Relaxed structures: Pm-3m SmRh(110) on R-3m MoB2(10-11)

5 cells of SmRh(110) on 4 of MoB2(10-11), with [1-1-1] along [1-210]; the film is strained by +3.3% and −3.8% in the plane and +0.1% along its normal. The learned potential PET-MAD placed the film on the substrate, for up to three pairs of terminations. DFT then relaxed up to 6 Å on each side of the interface, with the rest of the substrate held and the rest of the film rigid, and the same atoms of each slab alone.

The interface (80 B, 40 Mo, 25 Rh and 25 Sm atoms), relaxed in r2SCAN+rVV10:
170
Lattice="6.0189 0 0 -3.0095 14.0449 0 0 0 38.4" pbc="T T F"
B 0.001 5.699 7.613
B 3.011 5.699 7.613
B -1.503 12.721 7.613
B 1.506 12.721 7.613
Mo -0.001 0.186 8.333
Mo 3.009 0.186 8.333
B -0.001 2.522 8.263
B 3.009 2.522 8.263
Mo -1.505 7.209 8.333
Mo 1.504 7.209 8.333
B -1.506 9.545 8.263
B 1.504 9.545 8.263
Mo 1.507 4.218 8.584
Mo 4.516 4.218 8.584
Mo 0.002 11.241 8.584
Mo 3.012 11.241 8.584
B 1.504 1.92 8.749
B 4.513 1.92 8.749
B -0.001 8.942 8.749
B 3.008 8.942 8.749
B 0 5.837 9.313
B 3.01 5.837 9.313
B -1.505 12.859 9.313
B 1.505 12.859 9.313
B 1.505 5.902 10.158
B 4.514 5.902 10.158
B 0 12.924 10.158
B 3.01 12.924 10.158
B 1.504 2.794 10.503
B 4.513 2.794 10.503
B -0.001 9.816 10.503
B 3.008 9.816 10.503
Mo 1.505 0.594 10.816
Mo 4.514 0.594 10.816
Mo 0 7.616 10.816
Mo 3.009 7.616 10.816
Mo 0.001 4.478 11.185
Mo 3.011 4.478 11.185
Mo -1.503 11.5 11.185
Mo 1.506 11.5 11.185
B -0.001 2.275 11.447
B 3.008 2.275 11.447
B -1.506 9.298 11.447
B 1.504 9.298 11.447
B 1.504 6.181 11.864
B 4.514 6.181 11.864
B 0 13.203 11.864
B 3.009 13.203 11.864
B 0 6.245 12.722
B 3.01 6.245 12.722
B -1.505 13.267 12.722
B 1.505 13.267 12.722
B 0 3.122 13.112
B 3.01 3.122 13.112
B -1.505 10.144 13.112
B 1.505 10.144 13.112
Mo 0 0.926 13.385
Mo 3.01 0.926 13.385
Mo -1.505 7.949 13.385
Mo 1.505 7.949 13.385
Mo 1.505 4.807 13.777
Mo 4.514 4.807 13.777
Mo 0 11.829 13.777
Mo 3.01 11.829 13.777
B 1.505 2.611 14.051
B 4.514 2.611 14.051
B 0 9.633 14.051
B 3.01 9.633 14.051
B 0 6.51 14.44
B 3.01 6.51 14.44
B -1.505 13.533 14.44
B 1.505 13.533 14.44
B 1.501 6.569 15.3
B 4.513 6.574 15.304
B 0.003 13.608 15.308
B 3.011 13.603 15.306
B 1.499 3.437 15.705
B 4.509 3.442 15.701
B 0.006 10.468 15.691
B 3.006 10.467 15.693
Mo 1.503 1.249 15.98
Mo 4.525 1.254 15.993
Mo -0.003 8.27 15.985
Mo 3.007 8.267 15.984
Mo -1.494 12.164 16.342
Mo -0.016 5.128 16.372
Mo 3.002 5.123 16.358
Mo 1.508 12.159 16.352
B 3.003 2.921 16.642
B -1.503 9.944 16.604
B 1.502 9.954 16.643
B -0.009 2.924 16.654
B 1.488 6.824 17.006
B 4.506 6.825 17.023
B 0.009 13.874 17.032
B 3.019 13.851 17.032
B -0.02 6.9 17.922
B 2.997 6.935 17.897
B -1.5 13.935 17.929
B 1.524 13.953 17.942
B -1.49 10.808 18.218
B 3.018 3.766 18.302
B 1.5 10.785 18.334
B -0.047 3.784 18.356
Mo 0.004 1.56 18.55
Mo 1.48 8.542 18.521
Mo -1.518 8.589 18.54
Mo 3.011 1.529 18.58
Mo 1.518 5.452 18.816
Mo 0.055 12.496 18.813
Mo 3.006 12.461 18.837
Mo 4.468 5.509 18.865
B 1.496 3.278 19.045
B 3.051 10.25 19.018
B -0.032 10.252 19.067
B 4.469 3.223 19.228
B 2.944 7.061 19.623
B 1.529 0.04 19.662
B 4.631 0.128 19.703
B 0.001 7.04 19.67
Rh -1.492 10.871 20.575
Rh 4.566 1.905 21.003
Rh 1.499 7.21 21.113
Rh 3.007 4.76 21.286
Sm 1.623 10.233 21.265
Rh -2.787 13.488 21.261
Sm -0.166 4.713 21.411
Sm 1.717 2.084 21.493
Sm -1.62 7.953 21.562
Sm 0.23 13.246 21.725
Sm -1.855 11.601 23.639
Sm 2.015 6.17 23.797
Sm 5.583 0.561 23.89
Rh 0.776 3.409 23.936
Sm 3.802 3.371 23.88
Rh -1.025 6.148 23.917
Rh 3.067 8.953 23.939
Rh 2.516 0.621 24.008
Sm 0.159 8.963 24.044
Rh 1.284 11.754 23.961
Sm 1.637 1.962 26.338
Rh 4.647 1.962 26.338
Sm -0.168 4.771 26.338
Rh 2.841 4.771 26.338
Rh 1.036 7.58 26.338
Sm 4.045 7.58 26.338
Rh -0.77 10.389 26.338
Sm 2.239 10.389 26.338
Rh -2.576 13.197 26.338
Sm 0.434 13.197 26.338
Sm 5.548 0.556 28.694
Sm 3.743 3.365 28.694
Sm 1.937 6.174 28.694
Sm 0.131 8.983 28.694
Sm -1.674 11.792 28.694
Rh 2.537 0.553 28.772
Rh 0.731 3.362 28.772
Rh -1.074 6.171 28.772
Rh 3.139 8.98 28.772
Rh 1.333 11.789 28.772
Rh 4.639 1.958 30.888
Rh 2.833 4.767 30.888
Rh 1.028 7.576 30.888
Rh -0.778 10.385 30.888
Rh -2.584 13.194 30.888
Sm 1.637 1.959 31.072
Sm -0.168 4.768 31.072
Sm 4.045 7.577 31.072
Sm 2.239 10.385 31.072
Sm 0.434 13.194 31.072

The strained slab of Pm-3m SmRh(110) alone (25 Rh and 25 Sm atoms), relaxed in r2SCAN+rVV10:
50
Lattice="6.0189 0 0 -3.0095 14.0449 0 0 0 23.04" pbc="T T F"
Sm 1.597 1.959 6.584
Sm -0.209 4.768 6.584
Sm 4.004 7.577 6.584
Sm 2.199 10.386 6.584
Sm 0.393 13.195 6.584
Rh 4.604 1.958 6.82
Rh 2.798 4.767 6.82
Rh 0.993 7.576 6.82
Rh -0.813 10.385 6.82
Rh -2.619 13.194 6.82
Rh 2.499 0.555 8.96
Rh 0.694 3.364 8.96
Rh -1.112 6.173 8.96
Rh 3.101 8.982 8.96
Rh 1.296 11.791 8.96
Sm 5.509 0.555 9.067
Sm 3.703 3.364 9.067
Sm 1.897 6.173 9.067
Sm 0.092 8.982 9.067
Sm -1.714 11.791 9.067
Sm 1.597 1.96 11.521
Rh 4.606 1.96 11.521
Sm -0.209 4.769 11.521
Rh 2.8 4.769 11.521
Rh 0.995 7.578 11.521
Sm 4.004 7.578 11.521
Rh -0.811 10.387 11.521
Sm 2.198 10.387 11.521
Rh -2.617 13.196 11.521
Sm 0.393 13.196 11.521
Sm 5.507 0.554 13.877
Sm 3.702 3.364 13.877
Sm 1.896 6.173 13.877
Sm 0.09 8.981 13.877
Sm -1.715 11.79 13.877
Rh 2.496 0.551 13.954
Rh 0.69 3.36 13.954
Rh -1.115 6.169 13.954
Rh 3.098 8.978 13.954
Rh 1.292 11.787 13.954
Rh 4.598 1.956 16.07
Rh 2.792 4.765 16.07
Rh 0.987 7.574 16.07
Rh -0.819 10.383 16.07
Rh -2.625 13.192 16.07
Sm 1.596 1.957 16.255
Sm -0.209 4.766 16.255
Sm 4.004 7.575 16.255
Sm 2.198 10.384 16.255
Sm 0.393 13.193 16.255

The interface (80 B, 40 Mo, 25 Rh and 25 Sm atoms), relaxed in r2SCAN+rVV10:
170
Lattice="6.0189 0 0 -3.0095 14.0449 0 0 0 35.84" pbc="T T F"
B 1.504 2.215 6.521
B 4.513 2.215 6.521
B -0.001 9.238 6.521
B 3.008 9.238 6.521
Mo 0 7.009 6.635
Mo 3.009 7.009 6.635
Mo -1.505 14.032 6.635
Mo 1.504 14.032 6.635
Mo 0.001 3.808 6.941
Mo 3.01 3.808 6.941
Mo -1.504 10.83 6.941
Mo 1.506 10.83 6.941
B -0.002 1.607 6.966
B 3.008 1.607 6.966
B -1.506 8.629 6.966
B 1.503 8.629 6.966
B 1.506 5.48 7.313
B 4.516 5.48 7.313
B 0.001 12.503 7.313
B 3.011 12.503 7.313
B 0 5.583 8.32
B 3.01 5.583 8.32
B -1.504 12.605 8.32
B 1.505 12.605 8.32
B -0.001 2.493 8.803
B 3.008 2.493 8.803
B -1.506 9.516 8.803
B 1.504 9.516 8.803
Mo 0 0.265 9.04
Mo 3.009 0.265 9.04
Mo -1.505 7.288 9.04
Mo 1.504 7.288 9.04
Mo 1.505 4.149 9.418
Mo 4.515 4.149 9.418
Mo 0.001 11.172 9.418
Mo 3.01 11.172 9.418
B 1.504 1.947 9.704
B 4.513 1.947 9.704
B -0.001 8.97 9.704
B 3.009 8.97 9.704
B 0 5.853 10.061
B 3.009 5.853 10.061
B -1.505 12.876 10.061
B 1.504 12.876 10.061
B 1.504 5.918 10.94
B 4.514 5.918 10.94
B 0 12.94 10.94
B 3.009 12.94 10.94
B 1.505 2.8 11.342
B 4.514 2.8 11.342
B 0 9.822 11.342
B 3.01 9.822 11.342
Mo 1.505 0.604 11.616
Mo 4.514 0.604 11.616
Mo 0 7.626 11.616
Mo 3.01 7.626 11.616
Mo 0 4.484 12.008
Mo 3.01 4.484 12.008
Mo -1.505 11.507 12.008
Mo 1.505 11.507 12.008
B 0 2.288 12.282
B 3.01 2.288 12.282
B -1.505 9.311 12.282
B 1.505 9.311 12.282
B 1.505 6.188 12.671
B 4.514 6.188 12.671
B 0 13.21 12.671
B 3.01 13.21 12.671
B 0.001 6.24 13.529
B 3.008 6.24 13.532
B -1.506 13.275 13.539
B 1.508 13.275 13.54
B 3.009 3.112 13.947
B -1.498 10.149 13.922
B 1.509 10.151 13.919
B -0.005 3.113 13.951
Mo 0 0.918 14.225
Mo 3.011 0.923 14.22
Mo -1.506 7.945 14.188
Mo 1.515 7.95 14.2
Mo 1.501 4.797 14.59
Mo 4.506 4.793 14.6
Mo 0.006 11.826 14.568
Mo 3.008 11.825 14.59
B 0.008 9.64 14.842
B 3.009 9.635 14.828
B 1.499 2.594 14.887
B 4.507 2.596 14.902
B 0 6.496 15.228
B 3.005 6.5 15.245
B -1.51 13.529 15.262
B 1.516 13.528 15.268
B 1.501 6.608 16.125
B 4.508 6.567 16.098
B 0.004 13.615 16.119
B 3.014 13.589 16.173
B 3 10.481 16.511
B 1.508 3.437 16.562
B 4.487 3.444 16.607
B 0.047 10.44 16.576
Mo -0.023 8.227 16.698
Mo 1.5 1.19 16.837
Mo 4.53 1.206 16.823
Mo 3.036 8.259 16.761
Mo 0.014 5.167 17.068
Mo 2.97 5.162 17.084
Mo -1.456 12.124 17.066
Mo 1.473 12.139 17.073
B -1.52 9.939 17.233
B -0.027 2.925 17.383
B 1.575 9.914 17.441
B 2.981 2.873 17.494
B 4.532 6.771 17.871
B 1.496 6.868 17.912
B 0.013 13.738 17.889
B 3.024 13.716 18
B 3.06 6.927 18.638
B -0.024 6.964 18.61
B 1.49 13.718 18.743
B -1.46 13.734 18.754
Rh 1.332 3.411 18.94
Rh 3.025 1.329 19.306
Rh 2.428 8.834 19.412
Sm 4.374 4.049 19.661
Sm -0.235 9.537 19.67
Sm 3.089 11.596 19.72
Rh 0.035 12.462 19.73
Sm -0.045 1.175 20.176
Rh 4.548 6.849 20.225
Sm 1.503 5.944 20.311
Sm 0.074 13.948 22.159
Sm 1.625 2.845 22.261
Sm 3.643 8.443 22.329
Rh -1.279 11.171 22.291
Rh 4.521 2.671 22.423
Rh 0.633 8.251 22.367
Sm 1.684 11.105 22.516
Rh -2.865 13.835 22.604
Sm -0.534 5.5 22.653
Rh 2.642 5.467 22.682
Rh 2.234 1.283 24.88
Sm 5.243 1.283 24.88
Rh 0.428 4.091 24.88
Sm 3.437 4.091 24.88
Rh -1.378 6.9 24.88
Sm 1.632 6.9 24.88
Sm -0.174 9.71 24.88
Rh 2.835 9.71 24.88
Sm -1.98 12.518 24.88
Rh 1.03 12.518 24.88
Sm 1.329 2.686 27.237
Sm -0.476 5.495 27.237
Sm 3.737 8.304 27.237
Sm 1.931 11.113 27.237
Sm 0.126 13.922 27.237
Rh 4.337 2.683 27.314
Rh 2.531 5.492 27.314
Rh 0.726 8.301 27.314
Rh -1.08 11.11 27.314
Rh -2.886 13.919 27.314
Rh 2.225 1.279 29.43
Rh 0.42 4.088 29.43
Rh -1.386 6.897 29.43
Rh 2.827 9.706 29.43
Rh 1.022 12.515 29.43
Sm 5.243 1.28 29.615
Sm 3.437 4.088 29.615
Sm 1.632 6.897 29.615
Sm -0.174 9.706 29.615
Sm -1.98 12.515 29.615

The interface (80 B, 40 Mo, 25 Rh and 25 Sm atoms), relaxed in r2SCAN+rVV10:
170
Lattice="6.0189 0 0 -3.0095 14.0449 0 0 0 38.4" pbc="T T F"
B 1.508 5.652 7.376
B 4.518 5.652 7.376
B 0.004 12.675 7.376
B 3.013 12.675 7.376
B 0.003 5.697 7.913
B 3.012 5.697 7.913
B -1.502 12.72 7.913
B 1.508 12.72 7.913
B -0.002 2.556 8.813
B 3.008 2.556 8.813
B -1.507 9.579 8.813
B 1.503 9.579 8.813
Mo 0.001 0.267 8.861
Mo 3.01 0.267 8.861
Mo -1.504 7.289 8.861
Mo 1.506 7.289 8.861
Mo 1.507 4.213 9.132
Mo 4.517 4.213 9.132
Mo 0.002 11.235 9.132
Mo 3.012 11.235 9.132
B 1.503 1.944 9.322
B 4.512 1.944 9.322
B -0.002 8.967 9.322
B 3.007 8.967 9.322
B 0 5.864 9.778
B 3.009 5.864 9.778
B -1.505 12.887 9.778
B 1.505 12.887 9.778
B 1.505 5.92 10.653
B 4.514 5.92 10.653
B 0 12.943 10.653
B 3.01 12.943 10.653
B 1.504 2.792 11.061
B 4.513 2.792 11.061
B -0.001 9.815 11.061
B 3.009 9.815 11.061
Mo 1.504 0.597 11.35
Mo 4.514 0.597 11.35
Mo -0.001 7.619 11.35
Mo 3.009 7.619 11.35
Mo 0.001 4.485 11.694
Mo 3.011 4.485 11.694
Mo -1.503 11.508 11.694
Mo 1.506 11.508 11.694
B -0.001 2.276 11.982
B 3.008 2.276 11.982
B -1.506 9.299 11.982
B 1.504 9.299 11.982
B 1.504 6.18 12.38
B 4.514 6.18 12.38
B 0 13.203 12.38
B 3.009 13.203 12.38
B 0 6.245 13.243
B 3.01 6.245 13.243
B -1.505 13.267 13.243
B 1.505 13.267 13.243
B 0 3.122 13.633
B 3.01 3.122 13.633
B -1.505 10.144 13.633
B 1.505 10.144 13.633
Mo 0 0.926 13.906
Mo 3.01 0.926 13.906
Mo -1.505 7.949 13.906
Mo 1.505 7.949 13.906
Mo 1.505 4.807 14.298
Mo 4.514 4.807 14.298
Mo 0 11.829 14.298
Mo 3.01 11.829 14.298
B 1.505 2.611 14.572
B 4.514 2.611 14.572
B 0 9.633 14.572
B 3.01 9.633 14.572
B -0.002 6.517 14.977
B 3.008 6.514 14.982
B -1.504 13.533 14.966
B 1.504 13.532 14.962
B 0 13.601 15.834
B 3.01 13.6 15.834
B 1.505 6.586 15.865
B 4.509 6.58 15.865
B 4.509 3.449 16.203
B 1.506 3.452 16.203
B -0.002 10.466 16.214
B 3.013 10.463 16.214
Mo 4.515 1.244 16.479
Mo 1.505 1.252 16.483
Mo -0.002 8.264 16.519
Mo 3.012 8.273 16.533
Mo -0.006 5.148 16.877
Mo 2.999 5.148 16.89
Mo -1.505 12.164 16.875
Mo 1.507 12.172 16.871
B 0.003 2.925 17.1
B 3.004 2.935 17.137
B 1.506 9.955 17.145
B -1.505 9.96 17.168
B 1.495 6.826 17.633
B 4.501 6.814 17.639
B 0.008 13.854 17.566
B 3.003 13.859 17.562
B -1.502 13.958 18.48
B 1.508 13.978 18.545
B 2.994 6.9 18.592
B -0.017 6.962 18.576
B -0.007 3.78 18.74
B 2.993 3.779 18.842
B -1.504 10.834 18.846
B 1.52 10.844 18.771
Mo -0.003 1.578 18.977
Mo 3.004 1.56 18.979
Mo -1.544 8.636 18.99
Mo 1.561 8.638 19.013
Mo -0.011 12.494 19.331
Mo 3.045 12.506 19.315
B 4.55 3.174 19.442
Mo 1.427 5.378 19.358
Mo 4.52 5.382 19.414
B 1.475 3.192 19.551
B 0.016 10.286 19.588
B 2.989 10.267 19.659
Rh 1.605 0.403 20.955
Rh 1.447 10.876 21.179
Rh 0.341 3.079 21.378
Sm 4.774 0.096 21.531
Rh 3.217 8.828 21.544
Sm 3.296 3.19 21.742
Sm -0.028 8.395 21.696
Rh -0.723 5.681 21.807
Sm -1.591 11.483 21.771
Sm 2.331 6.246 21.874
Sm 1.346 1.47 23.811
Sm 2.107 10.081 24.012
Rh 4.428 1.623 24.117
Sm -0.156 4.378 24.114
Rh 3.254 12.853 24.139
Rh 0.982 7.263 24.242
Rh -0.888 10.014 24.168
Sm 0.294 12.869 24.243
Rh 2.822 4.473 24.254
Sm 4.037 7.262 24.288
Rh 2.444 0.22 26.584
Sm 5.454 0.22 26.584
Rh 0.638 3.029 26.584
Sm 3.648 3.029 26.584
Rh -1.167 5.838 26.584
Sm 1.842 5.838 26.584
Sm 0.036 8.647 26.584
Rh 3.046 8.647 26.584
Sm -1.769 11.456 26.584
Rh 1.24 11.456 26.584
Sm 1.54 1.624 28.94
Sm -0.266 4.433 28.94
Sm 3.947 7.242 28.94
Sm 2.142 10.051 28.94
Sm 0.336 12.86 28.94
Rh 4.548 1.621 29.018
Rh 2.742 4.429 29.018
Rh 0.936 7.239 29.018
Rh -0.87 10.047 29.018
Rh -2.675 12.856 29.018
Rh 2.436 0.217 31.134
Rh 0.63 3.025 31.134
Rh -1.175 5.835 31.134
Rh 3.038 8.643 31.134
Rh 1.232 11.453 31.134
Sm 5.453 0.217 31.318
Sm 3.648 3.026 31.318
Sm 1.842 5.835 31.318
Sm 0.036 8.644 31.318
Sm -1.769 11.453 31.318
